Relaxed surfaces of Zr4NiP (I422)

Miller indices refer to the conventional cell with roughly a = 6.5 Å, c = 5.3 Å. A slab's termination, or an adsorbate's site, needn't be the most stable one. Unless it was free, the lattice is the bulk crystal's, which may come from another functional.

A (211) slab (5 Ni, 5 P and 20 Zr atoms), relaxed in r2SCAN with the first 10 atoms held:
30
Lattice="5.2718 0 0 1.1453 8.2931 0 0 0 26.3865" pbc="T T F"
Zr 5.041 7.682 11.072
Ni 2.521 3.878 11.296
P 1.145 5.816 12.561
Zr 3.897 2.012 12.784
Zr 3.781 5.379 13.231
Zr 2.406 8.193 13.155
Zr 1.145 3.266 13.602
Ni 5.042 7.755 13.826
P 2.521 1.401 15.091
Zr 1.146 5.89 15.315
P 2.522 6.438 7.638
Zr 5.15 2.487 7.9
Zr 5.144 6.005 8.145
Zr 2.614 0.516 8.169
Ni 1.21 8.254 8.437
Zr 2.459 3.878 8.566
P 3.733 2.07 10.136
Zr 2.527 6.464 10.3
Zr 5.172 4.344 10.579
Zr 1.147 1.481 10.673
Zr 3.786 3.762 15.677
Zr 5.146 0.937 15.803
Zr 3.679 7.121 16.167
Ni 1.147 3.356 16.411
P 5.119 5.183 17.602
Zr 2.502 1.454 17.815
Zr 2.507 4.785 18.22
Zr 6.286 7.566 18.189
Zr 5.044 2.617 18.52
Ni 3.631 7.14 18.766

A (101) slab (4 Ni, 4 P and 16 Zr atoms), relaxed in r2SCAN with the first 10 atoms held:
24
Lattice="5.2718 0 0 1.3755 5.0892 0 0 0 30.1601" pbc="T T F"
P 5.272 4.036 11.988
Zr 5.272 1.305 12.352
Zr 2.52 0.624 13.685
Ni 3.896 2.983 14.049
Zr 1.26 3.696 14.413
Zr 5.157 1.217 15.747
P 2.521 1.93 16.111
Zr 3.897 4.288 16.475
Zr 1.145 3.608 17.808
Ni 1.145 0.877 18.173
Zr 4.221 0.602 7.684
P 1.623 1.199 7.765
Zr 2.808 3.543 8.282
Zr 5.321 2.781 9.55
Ni 6.553 5.079 9.916
Zr 2.6 0.747 10.319
Zr 2.635 3.337 11.604
Zr 3.78 1.64 18.528
Zr 3.888 4.264 19.954
P 6.561 5.044 20.097
Zr 1.227 2.305 20.606
Zr 3.765 1.527 21.832
Ni 5.011 4.019 22.289
Zr 2.283 4.697 22.52

A (310) slab (6 Ni, 6 P and 24 Zr atoms), relaxed in r2SCAN:
36
Lattice="5.3857 0 0 2.6929 10.1343 0 0 0 25.8505" pbc="T T F"
Zr 6.685 6.18 7.62
Zr 6.718 9.903 7.771
P 5.278 3.99 7.87
Ni 2.968 4.101 7.869
Zr 1.418 1.781 8.184
Zr 4.059 8.345 8.25
Zr 4.019 2.357 9.623
Zr 4.031 5.786 9.585
Ni 0.141 0.045 9.723
P 5.194 10.123 9.918
Zr 6.692 7.753 10.075
Zr 1.348 4.343 10.208
Zr 1.328 1.766 11.581
Zr 4.003 8.404 11.622
P 2.545 6.093 11.922
Ni 5.514 6.09 11.929
Zr 4.036 0.264 12.192
Zr 4.035 3.761 12.212
Zr 1.342 4.347 13.639
Zr 6.729 7.843 13.659
Ni 2.822 2.017 13.921
P 5.238 2.014 13.928
Zr 4.003 9.837 14.229
Zr 4.021 6.342 14.269
Zr 4.041 3.765 15.643
Zr 3.999 0.355 15.775
P 5.194 8.118 15.933
Ni 2.834 8.063 16.127
Zr 6.712 5.75 16.228
Zr 1.338 2.321 16.265
Zr 4.059 9.896 17.601
Zr 4.111 6.326 17.667
Ni 5.66 4.007 17.982
P 2.585 4.117 17.98
Zr 6.718 8.338 18.08
Zr 3.992 1.927 18.23

A (112) slab (5 Ni, 5 P and 20 Zr atoms), relaxed in r2SCAN:
30
Lattice="5.2718 0 0 0 9.0644 0 0 0 25.7572" pbc="T T F"
Zr 2.482 2.326 7.77
Ni 1.31 4.496 8.224
Zr 3.993 5.227 8.326
Zr 3.903 8.348 8.317
P 1.22 0.029 8.434
Zr 5.077 2.304 9.137
Zr 1.321 6.688 9.675
Ni 5.215 9.035 10.53
Zr 2.586 0.821 10.611
Zr 2.526 3.756 10.573
P 5.13 4.537 10.694
Zr 3.844 6.83 11.24
Zr 5.255 2.247 12.169
Ni 3.896 4.604 12.879
Zr 1.26 5.367 12.879
Zr 1.26 8.219 12.879
P 3.896 9.029 12.879
Zr 2.538 2.247 13.588
Zr 3.949 6.83 14.517
Zr 5.207 0.821 15.146
P 2.663 4.537 15.063
Zr 5.267 3.756 15.184
Ni 2.577 9.035 15.227
Zr 1.2 6.688 16.082
Zr 2.716 2.304 16.62
P 1.301 0.029 17.323
Zr 3.799 5.227 17.432
Zr 3.89 8.348 17.44
Ni 1.211 4.496 17.533
Zr 0.039 2.326 17.987

A (211) slab (10 Ni, 10 P and 40 Zr atoms), relaxed in r2SCAN with the first 20 atoms held:
60
Lattice="5.2718 0 0 2.2906 16.5862 0 0 0 27.6517" pbc="T T F"
Zr 2.406 8.193 11.89
Zr 3.551 16.486 11.89
Zr 3.781 5.379 11.966
Zr 4.926 13.672 11.966
Zr 1.145 3.266 12.337
Zr 2.29 11.559 12.337
Ni 5.042 7.755 12.561
Ni 6.187 16.048 12.561
P 2.521 1.401 13.826
P 3.666 9.694 13.826
Zr 1.146 5.89 14.049
Zr 2.291 14.183 14.049
Zr 3.781 3.777 14.42
Zr 4.926 12.07 14.42
Zr 5.157 0.963 14.496
Zr 6.302 9.256 14.496
Zr 3.665 7.143 14.867
Zr 4.811 15.437 14.867
Ni 1.145 3.339 15.091
Ni 2.291 11.633 15.091
Ni 4.937 0.172 7.842
P 3.878 2.04 8.867
P 5.059 10.3 8.92
Zr 3.509 14.762 9.091
Zr 2.465 6.37 9.176
Zr 1.259 1.492 9.349
Zr 5.166 4.369 9.422
Zr 2.416 9.867 9.441
Zr 6.283 12.674 9.426
Ni 3.722 12.129 9.714
Ni 2.565 3.859 9.755
Zr 5.029 7.736 9.854
Zr 6.144 16.012 9.911
P 1.076 5.889 11.377
P 2.242 14.167 11.371
Zr 3.915 2.062 11.554
Zr 5.051 10.346 11.571
P 5.075 5.208 16.329
P 6.192 13.512 16.326
Zr 2.556 1.473 16.588
Zr 3.697 9.756 16.577
Zr 6.307 7.613 16.938
Zr 7.437 15.898 16.926
Zr 2.423 4.786 17.093
Zr 3.545 13.092 17.065
Zr 6.211 10.964 17.424
Zr 5.058 2.679 17.455
Ni 3.669 7.239 17.697
Ni 4.787 15.55 17.71
P 1.225 0.721 18.833
P 2.392 9.036 18.844
Zr 5.053 5.337 19.049
Zr 6.153 13.607 19.05
Zr 3.882 0.345 19.448
Zr 2.328 3.113 19.393
Zr 5.058 8.649 19.49
Zr 3.535 11.423 19.45
Zr 2.313 6.494 19.792
Zr 3.414 14.746 19.771
Ni 6.154 11.026 20.028

A (314) slab (10 Ni, 10 P and 40 Zr atoms), relaxed in r2SCAN with the first 22 atoms held:
60
Lattice="5.2718 0 0 -2.5208 18.7106 0 0 0 26.2152" pbc="T T F"
Zr 2.52 1.438 11.029
Zr 1.26 4.594 11.063
Zr 1.26 7.434 11.788
Zr 0.001 10.59 11.822
P 3.896 8.21 11.986
Ni 0 17.565 11.986
Zr -1.376 15.184 12.151
Zr 2.636 18.341 12.184
Zr -0.115 2.47 12.909
Zr 3.897 5.626 12.943
P 2.521 3.245 13.108
Ni -1.376 12.601 13.108
Zr 2.52 10.22 13.272
Zr 1.26 13.377 13.306
Zr 1.26 16.216 14.031
Zr 2.521 0.662 14.065
Ni 2.521 7.637 14.229
P -1.376 16.992 14.229
Zr 1.145 5.256 14.394
Zr -0.115 8.413 14.427
Zr -0.115 11.252 15.152
Zr -1.375 14.409 15.186
Ni 2.718 18.522 7.595
Zr 2.659 0.616 7.826
Zr 1.26 16.449 7.812
Zr 2.58 3.565 8.516
Ni 1.265 13.771 8.63
Zr 1.108 6.834 8.736
P -0.127 4.348 8.781
Zr -0.018 11.462 8.883
Zr -1.283 14.429 8.917
Zr -0.044 1.687 9.424
Zr -1.383 17.296 9.57
Ni -0.043 8.9 9.683
P 1.231 18.056 9.918
Zr 3.748 6.394 9.974
Zr 2.615 9.514 9.951
Zr 1.332 15.453 10.648
Zr 2.553 12.355 10.683
Ni 3.907 3.781 10.79
P -0.1 13.121 10.962
P 2.566 12.025 15.263
Ni 1.156 2.79 15.414
Zr 5.026 0.329 15.464
Zr 3.743 3.488 15.558
Zr 3.743 6.363 16.23
Zr 2.564 9.456 16.218
P 1.087 7.042 16.5
Ni 2.518 16.435 16.519
Zr 1.159 13.882 16.693
Zr -0.168 17.259 16.65
Zr 2.367 1.369 17.289
Zr 0.899 4.453 17.329
P 4.957 2.056 17.622
Zr -0.146 9.153 17.588
Ni 1.139 11.349 17.576
Zr -1.529 12.152 17.672
Zr -1.453 15.017 18.321
P 1.28 15.866 18.447
Zr 2.411 18.226 18.37

A (213) slab (7 Ni, 7 P and 28 Zr atoms), relaxed in r2SCAN with the first 16 atoms held:
42
Lattice="5.2718 0 0 1.3755 13.7922 0 0 0 24.8895" pbc="T T F"
Zr 1.26 4.869 10.677
Zr 2.52 1.72 10.9
Zr 5.272 10.907 10.946
Zr 1.26 7.758 11.169
P 3.896 8.547 11.304
Ni 3.896 13.015 12.064
Zr 5.157 0.012 12.199
Zr 2.52 10.655 12.422
Zr 3.897 6.05 12.468
Zr 5.157 2.901 12.691
P 2.521 3.691 12.825
Ni 2.521 8.159 13.586
Zr 5.157 8.948 13.72
Zr 1.145 5.799 13.943
Zr 2.521 1.194 13.989
Zr 5.157 11.837 14.212
Ni 6.627 13.607 7.6
Zr 2.662 0.658 7.76
Zr 5.19 11.532 7.995
Zr 2.583 3.638 8.223
Zr 1.105 6.907 8.171
P 5.142 4.441 8.43
Ni 5.22 9.022 8.97
Zr 2.611 9.668 9.171
Zr 5.24 1.848 9.257
Zr 3.745 6.574 9.448
Zr 2.539 12.583 9.677
P 5.155 13.372 9.922
Ni 3.906 4.039 10.483
P 2.568 12.618 14.262
Ni 1.153 3.329 15.145
Zr 3.736 4.169 15.232
Zr 2.587 10.142 15.422
Zr 5.054 0.792 15.537
Zr 3.781 7.064 15.664
P 1.126 7.777 15.877
Ni 6.414 12.14 16.626
Zr 3.752 12.943 16.654
Zr 5.151 9.956 16.814
Zr 1.041 5.273 16.903
Zr 2.457 2.065 17.069
P 5.201 2.919 17.105

A (312) slab (7 Ni, 7 P and 28 Zr atoms), relaxed in r2SCAN with the first 14 atoms held:
42
Lattice="5.2718 0 0 -0.2302 12.9581 0 0 0 25.8609" pbc="T T F"
Ni 3.896 4.825 11.311
P 1.145 11.304 11.311
Zr 1.145 8.599 11.835
Zr 3.781 10.744 11.883
Zr 2.636 0.56 12.358
Zr 0.001 2.705 12.407
Ni 0 0 12.93
P 2.521 6.479 12.93
Zr 2.52 3.774 13.454
Zr 5.157 5.919 13.503
Zr 3.781 8.694 13.978
Zr 1.146 10.838 14.026
P 3.896 1.654 14.55
Ni 1.145 8.133 14.55
Zr 4.165 2.152 7.643
Zr 1.341 4.09 7.748
Ni 1.449 1.568 8.072
P 3.903 8.039 8.237
Zr 3.891 5.332 8.635
Zr 1.265 7.533 8.658
Zr -0.168 10.263 9.157
Zr 2.454 12.366 9.197
Ni 2.555 9.682 9.405
P 5.166 3.262 9.82
Zr 5.232 0.511 10.221
Zr 2.58 2.579 10.236
Zr 1.293 5.413 10.698
Zr 3.915 7.558 10.851
Zr 3.674 11.878 15.095
Zr 1.246 1.06 15.162
Zr 5.148 3.849 15.529
Zr 2.595 6.028 15.639
P -0.146 9.717 16.157
Ni 2.505 3.327 16.274
Zr -0.11 6.996 16.59
Zr 2.515 9.232 16.683
Zr 3.83 1.18 17.222
Zr 1.008 11.932 17.181
P 1.166 4.835 17.692
Ni 3.644 11.394 17.656
Zr 1.051 2.184 18.153
Zr 3.806 4.357 18.165

A (314) slab (10 Ni, 10 P and 40 Zr atoms), relaxed in r2SCAN with the first 24 atoms held:
60
Lattice="5.2718 0 0 -2.5208 18.7106 0 0 0 25.49" pbc="T T F"
Zr 2.636 3.615 10.865
Zr 1.376 6.772 10.898
P 0 4.391 11.063
Ni 1.376 13.747 11.063
Zr -0.001 11.366 11.227
Zr -1.26 14.522 11.261
Zr 0.001 1.808 12.02
Zr -1.26 17.362 11.986
Ni 0 8.782 12.184
P 1.376 18.138 12.184
Zr 3.896 6.402 12.349
Zr 2.636 9.558 12.382
Zr 2.636 12.398 13.108
Zr 1.376 15.554 13.141
Ni 3.896 3.818 13.306
P 0 13.174 13.306
Zr 2.52 1.438 13.47
Zr 1.26 4.594 13.504
Zr 1.26 7.434 14.229
Zr 0.001 10.59 14.263
P 3.896 8.21 14.427
Ni 0 17.565 14.427
Zr -1.376 15.184 14.592
Zr 2.636 18.341 14.625
Zr 1.343 18.673 7.681
P 1.232 0.575 7.831
Zr 2.508 2.999 7.782
Ni 2.747 9.744 7.785
Zr 1.304 7.651 8.004
Zr 0.156 10.581 8.013
Zr 0.108 13.497 8.722
Ni 1.326 5.061 8.759
Zr -1.285 16.69 8.794
Zr -0.158 2.61 9.044
Zr 3.991 5.699 9.041
P 2.67 14.246 8.976
Zr 2.733 11.629 9.613
Zr 3.93 8.554 9.767
Ni 2.677 18.693 9.855
P 1.271 9.317 10.075
Zr 1.288 16.354 10.081
Zr 2.569 0.812 10.198
Zr -0.065 2.489 15.379
P 2.603 3.266 15.434
Zr 3.933 5.639 15.361
Ni -1.372 12.622 15.61
Zr 1.213 13.454 15.749
Zr 2.524 10.08 15.798
Zr 2.608 0.724 16.436
Zr 1.261 16.322 16.416
Ni 2.522 7.508 16.637
P -1.392 17.02 16.688
Zr 1.204 5.155 16.805
Zr -0.126 8.338 16.778
Zr -0.069 11.203 17.414
P 2.676 12.069 17.536
Zr -1.489 14.439 17.495
Zr 5.169 0.454 17.775
Ni 1.109 2.752 17.776
Zr 3.666 3.435 17.855

A (312) slab (7 Ni, 7 P and 28 Zr atoms), relaxed in r2SCAN with the first 16 atoms held:
42
Lattice="5.2718 0 0 -0.2302 12.9581 0 0 0 26.3358" pbc="T T F"
Zr 1.26 1.094 11.311
Zr 3.665 11.908 11.262
Zr 5.157 3.869 11.786
Zr 2.521 6.013 11.835
Ni 2.521 3.309 12.358
P 5.042 9.788 12.358
Zr 5.041 7.083 12.882
Zr 2.406 9.228 12.93
Zr 1.03 12.002 13.405
Zr 3.897 1.189 13.454
P 1.145 4.963 13.978
Ni 3.666 11.442 13.978
Zr 1.145 2.258 14.501
Zr 3.781 4.403 14.55
Zr 2.406 7.178 15.025
Zr 5.042 9.322 15.073
P 1.273 11.349 7.662
Zr 1.397 8.752 8.128
Zr 3.874 10.923 8.161
Zr 2.647 0.649 8.624
Ni 0.136 0.054 8.822
Zr 5.187 2.627 8.754
P 2.494 6.496 9.16
Zr 2.491 3.8 9.682
Zr 5.135 5.906 9.674
Zr 3.904 8.713 10.133
Zr 1.19 10.886 10.293
Ni 1.235 8.114 10.546
P 3.823 1.718 10.846
P 2.56 0.071 15.537
Ni 5.056 6.647 15.659
Zr 2.304 10.366 16.176
Zr 4.96 12.527 16.165
Zr 3.732 2.306 16.595
Zr 1.173 4.518 16.687
Ni 1.18 1.756 17.167
P 3.768 8.18 17.171
Zr 3.707 5.507 17.591
Zr 1.148 7.681 17.744
Zr 4.92 10.4 18.161
Zr 2.249 12.668 18.158
Ni 2.257 10.047 18.708

A (321) slab (7 Ni, 7 P and 28 Zr atoms), relaxed in r2SCAN with the first 15 atoms held:
42
Lattice="5.2718 0 0 -1.6057 12.4309 0 0 0 26.6675" pbc="T T F"
Zr 3.665 11.798 11.422
P 2.521 5.964 11.571
Zr 3.781 8.411 11.669
Zr -0.115 5.672 12.317
Ni 1.145 8.119 12.415
Zr 0.001 2.285 12.564
Zr 2.52 3.679 13.11
P -0.23 10.275 13.259
Zr 2.636 0.292 13.358
Zr 2.406 9.983 14.005
Ni 0 0 14.103
Zr 2.521 6.596 14.252
Zr -0.231 7.99 14.798
P 3.896 2.156 14.947
Zr -0.115 4.603 15.046
Zr 1.226 1.62 7.762
Zr 3.751 2.954 8.091
P 1.177 9.823 8.331
Zr 2.37 12.283 8.343
Ni -0.163 11.733 8.78
Zr 3.793 9.505 8.923
Zr 3.922 6.109 9.306
Zr 1.264 4.143 9.833
Zr 1.173 7.538 9.787
P -0.161 1.781 10.009
Zr 2.518 1.328 10.617
Ni 3.9 3.817 10.568
Zr 1.15 10.43 10.925
Zr 1.252 1.837 15.723
Ni 2.553 4.274 15.807
Zr -0.199 10.879 15.947
Zr 2.329 12.267 16.505
Zr 2.417 8.912 16.705
P 1.019 6.575 16.751
Zr 3.685 6.088 17.29
Ni -0.221 8.558 17.535
Zr 3.896 2.731 17.587
Zr 1.104 4.089 17.975
P 3.783 10.59 18.315
Zr 1.256 0.678 18.376
Zr 1.135 10.518 18.898
Ni 3.883 0.371 19.065

A (413) slab (9 Ni, 9 P and 36 Zr atoms), relaxed in r2SCAN with the first 18 atoms held:
54
Lattice="5.2718 0 0 -1.6057 17.8564 0 0 0 24.989" pbc="T T F"
P 3.896 1.501 11.026
Zr 3.781 8.563 11.094
Zr 1.146 10.694 11.337
Zr 2.29 16.616 11.302
Zr 1.26 0.891 11.545
Ni 1.145 7.953 11.613
P 3.666 14.405 12.201
Zr -0.115 3.611 12.269
Zr 2.521 5.742 12.512
Zr 3.665 11.664 12.477
Zr 1.03 13.796 12.72
Ni 2.521 3.001 12.788
P -0.23 9.454 13.376
Zr -0.345 16.516 13.444
Zr 3.897 0.791 13.687
Zr -0.231 6.713 13.652
Zr 2.406 8.844 13.895
Ni 2.291 15.906 13.963
Zr 1.373 5.606 7.723
P -0.122 16.38 7.663
Zr -0.009 13.75 7.898
Zr 3.837 7.526 7.994
Ni 3.936 4.986 8.106
Zr 2.485 15.929 8.135
P 1.108 11.41 8.718
Zr 2.603 0.695 8.776
Ni 0.091 0.107 8.999
Zr -0.075 2.768 9.021
Zr 1.115 8.653 8.967
Zr 3.748 10.775 9.173
Zr 2.514 13.542 9.882
P 2.404 6.509 9.985
Zr 2.471 3.756 10.15
Ni -0.167 12.898 10.245
Zr -0.187 15.692 10.241
Zr -0.18 5.818 10.351
P 1.189 4.439 14.479
Zr 1.023 11.563 14.545
Zr 1.159 1.735 14.872
Zr 3.73 13.715 14.854
Zr 3.819 3.892 15.056
Ni 3.651 10.988 15.254
Zr 2.336 6.576 15.74
P 1.002 17.339 15.708
Zr 1.032 14.589 15.9
Zr -0.268 8.775 16.02
Zr 3.652 16.813 16.194
Ni -0.203 5.962 16.255
P 2.306 12.342 16.791
Zr 3.785 1.598 16.857
Zr 2.225 9.67 17.04
Zr 1.114 3.846 17.059
Zr -0.324 11.799 17.237
Ni 1.129 1.183 17.364
